Relaxed structures from a DFT study of these cases:
- Sb in place of one W atom in the top plane of the W(100) surface
- Sb in place of one W atom 1.5 Å below the W(100) surface
- Sb in place of one W atom 3.1 Å below the W(100) surface
- Sb in place of one W atom 4.6 Å below the W(100) surface

They can include metastable forms, forms that only their symmetry keeps from distorting, and reference structures, such as a clean host or a free molecule. Many lattices were held, and may come from another functional. Learned potentials proposed many of the starting structures, and made any amorphous part.

A slab (1 Sb and 55 W atoms), relaxed in rev-vdW-DF2 with the first 16 atoms held:
56
Lattice="8.9724 0 0 0 8.9724 0 0 0 23" pbc="T T F"
W 2.243 0 5.5
W 6.729 0 5.5
W 0 2.243 5.5
W 4.486 2.243 5.5
W 2.243 4.486 5.5
W 6.729 4.486 5.5
W 0 6.729 5.5
W 4.486 6.729 5.5
W 0 0 7.086
W 4.486 0 7.086
W 2.243 2.243 7.086
W 6.729 2.243 7.086
W 0 4.486 7.086
W 4.486 4.486 7.086
W 2.243 6.729 7.086
W 6.729 6.729 7.086
W 2.245 0 8.654
W 6.73 0.002 8.661
W 4.486 2.243 8.67
W 8.971 2.243 8.665
W 2.245 4.486 8.654
W 6.73 4.484 8.661
W 4.487 6.729 8.656
W 8.97 6.729 8.66
W 0.002 0.001 10.249
W 6.726 2.243 10.25
W 0.002 4.485 10.249
W 6.729 6.729 10.247
W 4.488 0.004 10.254
W 2.249 2.243 10.252
W 4.488 4.482 10.254
W 2.243 6.729 10.252
W 2.261 -0.001 11.796
W 6.728 0.009 11.819
W 4.47 2.243 11.844
W 8.97 2.243 11.808
W 2.261 4.487 11.796
W 6.728 4.478 11.819
W 0.005 6.729 11.816
W 4.472 6.729 11.787
W 2.212 2.243 13.431
W 6.7 2.243 13.426
W 0.043 4.491 13.414
W 6.698 6.729 13.398
W 0.043 8.968 13.414
W 4.478 4.507 13.453
W 2.25 6.729 13.478
W 4.478 8.951 13.453
W 2.252 4.486 14.831
W 4.511 6.73 14.833
W 2.252 8.971 14.831
W 8.759 2.243 14.872
W 6.977 4.545 14.898
W 8.741 6.73 14.896
W 6.977 8.914 14.898
Sb 4.459 2.243 15.353

A slab (1 Sb and 55 W atoms), relaxed in rev-vdW-DF2 with the first 16 atoms held:
56
Lattice="8.9724 0 0 0 8.9724 0 0 0 23" pbc="T T F"
W 2.243 0 5.5
W 6.729 0 5.5
W 0 2.243 5.5
W 4.486 2.243 5.5
W 2.243 4.486 5.5
W 6.729 4.486 5.5
W 0 6.729 5.5
W 4.486 6.729 5.5
W 0 0 7.086
W 4.486 0 7.086
W 2.243 2.243 7.086
W 6.729 2.243 7.086
W 0 4.486 7.086
W 4.486 4.486 7.086
W 2.243 6.729 7.086
W 6.729 6.729 7.086
W 0 2.246 8.668
W 4.486 2.245 8.672
W 2.245 4.486 8.655
W 6.728 4.486 8.655
W 0 6.732 8.656
W 4.486 6.726 8.671
W 2.245 8.971 8.658
W 6.727 8.971 8.658
W 0 0.007 10.25
W 2.249 2.241 10.247
W 6.724 2.241 10.247
W 0 4.483 10.242
W 6.726 6.727 10.25
W 4.486 8.971 10.236
W 4.486 4.479 10.258
W 2.246 6.727 10.25
W 2.247 0.004 11.813
W 6.725 0.004 11.813
W 0 2.262 11.835
W 2.251 4.464 11.808
W 6.722 4.464 11.808
W 4.486 6.723 11.847
W 0 6.754 11.795
W 4.486 2.246 11.853
W 0 0.035 13.427
W 4.486 0.036 13.392
W 2.247 2.23 13.443
W 6.726 2.23 13.442
W 0 4.531 13.382
W 2.244 6.701 13.418
W 6.728 6.702 13.418
W 4.486 4.448 13.463
W -0.001 6.901 14.819
W 0 2.487 14.863
W 2.207 4.409 14.87
W 6.767 4.409 14.87
W 4.486 6.952 14.936
W 2.282 8.784 14.86
W 6.69 8.785 14.86
Sb 4.487 4.514 16.424

A slab (1 Sb and 55 W atoms), relaxed in rev-vdW-DF2 with the first 16 atoms held:
56
Lattice="8.9724 0 0 0 8.9724 0 0 0 23" pbc="T T F"
W 2.243 0 5.5
W 6.729 0 5.5
W 0 2.243 5.5
W 4.486 2.243 5.5
W 2.243 4.486 5.5
W 6.729 4.486 5.5
W 0 6.729 5.5
W 4.486 6.729 5.5
W 0 0 7.086
W 4.486 0 7.086
W 2.243 2.243 7.086
W 6.729 2.243 7.086
W 0 4.486 7.086
W 4.486 4.486 7.086
W 2.243 6.729 7.086
W 6.729 6.729 7.086
W 2.243 0.001 8.652
W 6.729 0.003 8.666
W 0.001 2.243 8.652
W 4.485 2.243 8.653
W 2.243 4.485 8.653
W 6.729 4.484 8.666
W 0.003 6.729 8.666
W 4.484 6.729 8.666
W 0.005 0.004 10.249
W 4.482 0.005 10.25
W 2.243 2.243 10.249
W 6.73 2.243 10.24
W 0.005 4.482 10.249
W 2.243 6.729 10.24
W 6.73 6.729 10.229
W 4.482 4.482 10.25
W 2.243 0.029 11.818
W 0.029 2.243 11.817
W 4.458 2.244 11.819
W 2.245 4.458 11.819
W 6.73 4.528 11.825
W 4.529 6.729 11.825
W 8.932 6.729 11.825
W 6.729 8.931 11.825
W 6.731 2.244 13.243
W 2.245 6.73 13.243
W 0.023 0.022 13.46
W 4.464 0.024 13.462
W 0.024 4.464 13.46
W 4.465 4.464 13.467
W 6.729 6.729 13.464
Sb 2.255 2.248 14.164
W 6.729 0.079 14.918
W 6.74 4.409 14.915
W 0.08 6.726 14.919
W 4.41 6.737 14.913
W 5.017 2.241 15.021
W 8.457 2.239 15.013
W 2.239 5.012 15.019
W 2.237 8.453 15.015

A slab (1 Sb and 55 W atoms), relaxed in rev-vdW-DF2 with the first 16 atoms held:
56
Lattice="8.9724 0 0 0 8.9724 0 0 0 23" pbc="T T F"
W 2.243 0 5.5
W 6.729 0 5.5
W 0 2.243 5.5
W 4.486 2.243 5.5
W 2.243 4.486 5.5
W 6.729 4.486 5.5
W 0 6.729 5.5
W 4.486 6.729 5.5
W 0 0 7.086
W 4.486 0 7.086
W 2.243 2.243 7.086
W 6.729 2.243 7.086
W 0 4.486 7.086
W 4.486 4.486 7.086
W 2.243 6.729 7.086
W 6.729 6.729 7.086
W 2.246 0 8.672
W 6.73 0 8.666
W 4.485 2.24 8.663
W 8.968 2.24 8.66
W 2.242 4.486 8.662
W 6.731 4.486 8.671
W 4.485 6.732 8.663
W 8.968 6.733 8.66
W 2.239 2.198 10.231
W 4.536 4.486 10.227
W 8.931 4.486 10.228
W 2.239 6.775 10.231
W 4.497 0 10.255
W 8.961 0 10.254
W 6.728 2.234 10.256
W 6.728 6.738 10.256
W 2.253 0 11.841
W 6.738 0 11.832
W 4.48 2.239 11.838
W 8.946 2.23 11.837
Sb 2.269 4.487 11.818
W 6.755 4.486 11.835
W 4.48 6.734 11.838
W 8.946 6.742 11.838
W 0.025 0 13.444
W 4.525 0 13.452
W 2.21 2.205 13.48
W 6.697 2.235 13.452
W 4.589 4.486 13.483
W 8.969 4.486 13.476
W 6.697 6.737 13.451
W 2.21 6.768 13.48
W 2.489 0 14.941
W 6.963 -0.001 14.925
W 4.277 2.231 14.919
W 8.728 2.216 14.923
W 2.51 4.487 14.917
W 6.957 4.488 14.94
W 4.278 6.743 14.919
W 8.728 6.757 14.923

A slab (1 Sb and 55 W atoms), relaxed in rev-vdW-DF2 with the first 16 atoms held:
56
Lattice="8.9724 0 0 0 8.9724 0 0 0 23" pbc="T T F"
W 2.243 0 5.5
W 6.729 0 5.5
W 0 2.243 5.5
W 4.486 2.243 5.5
W 2.243 4.486 5.5
W 6.729 4.486 5.5
W 0 6.729 5.5
W 4.486 6.729 5.5
W 0 0 7.086
W 4.486 0 7.086
W 2.243 2.243 7.086
W 6.729 2.243 7.086
W 0 4.486 7.086
W 4.486 4.486 7.086
W 2.243 6.729 7.086
W 6.729 6.729 7.086
W 2.246 0.046 8.642
W 2.246 4.44 8.642
W 4.529 6.729 8.642
W 8.923 6.729 8.643
W 6.732 0.01 8.669
W 4.494 2.243 8.668
W 8.962 2.243 8.671
W 6.732 4.476 8.669
W 0 0.003 10.261
W 4.497 0.008 10.263
W 2.243 2.243 10.266
W 6.729 2.243 10.264
W 0 4.483 10.261
W 4.497 4.479 10.264
Sb 2.233 6.729 10.273
W 6.72 6.729 10.263
W 6.747 0.009 11.847
W 8.949 2.243 11.844
W 6.748 4.477 11.847
W 2.264 0.057 11.881
W 4.482 2.243 11.851
W 2.264 4.429 11.881
W 4.51 6.729 11.883
W 8.898 6.729 11.88
W 2.209 6.729 13.435
W 0.04 0.005 13.455
W 4.54 0.007 13.457
W 2.193 2.243 13.462
W 6.699 2.243 13.451
W 0.041 4.481 13.456
W 4.54 4.479 13.457
W 6.692 6.729 13.45
W 4.23 2.243 14.931
W 8.73 2.243 14.924
W 2.51 4.507 14.94
W 6.982 4.503 14.926
W 4.196 6.729 14.945
W 8.725 6.729 14.938
W 2.51 8.952 14.94
W 6.982 8.956 14.926
